Relaxed crystal structures

TlBi3O4Cl2 (Amm2), relaxed in r2SCAN+rVV10:
{"group": "Amm2", "cell": {"a": 5.56, "b": 5.54, "c": 12.682}, "sites": [["Tl", "2a", 0, 0, 0], ["Bi", "2a", 0, 0, 0.2784], ["Bi", "2b", 0.5, 0, 0.4565], ["Bi", "2b", 0.5, 0, 0.7791], ["O", "8f", 0.2607, 0.24, 0.3673], ["Cl", "2a", 0, 0, 0.6511], ["Cl", "2b", 0.5, 0, 0.1385]]}

TlBi3O4Cl2 (P4/mmm), relaxed in r2SCAN+rVV10:
{"group": "P4/mmm", "cell": {"a": 3.899, "c": 12.701}, "sites": [["Bi", "1a", 0, 0, 0], ["Bi", "2h", 0.5, 0.5, 0.2028], ["O", "4i", 0, 0.5, 0.1172], ["Cl", "2g", 0, 0, 0.3542], ["Tl", "1d", 0.5, 0.5, 0.5]]}

BiSnO2Cl (Cmcm), relaxed in r2SCAN+rVV10:
{"group": "Cmcm", "cell": {"a": 5.506, "b": 11.897, "c": 5.504}, "sites": [["Bi", "4c", 0, 0.1004, 0.25], ["Sn", "4c", 0, 0.4016, 0.25], ["O", "8e", 0.2475, 0, 0], ["Cl", "4c", 0, 0.7482, 0.25]]}

TlBi3O4Cl2 (P4/mmm), relaxed in HSEsol:
{"group": "P4/mmm", "cell": {"a": 3.869, "c": 12.666}, "sites": [["Bi", "1a", 0, 0, 0], ["Bi", "2h", 0.5, 0.5, 0.2016], ["O", "4i", 0, 0.5, 0.1168], ["Cl", "2g", 0, 0, 0.3535], ["Tl", "1d", 0.5, 0.5, 0.5]]}
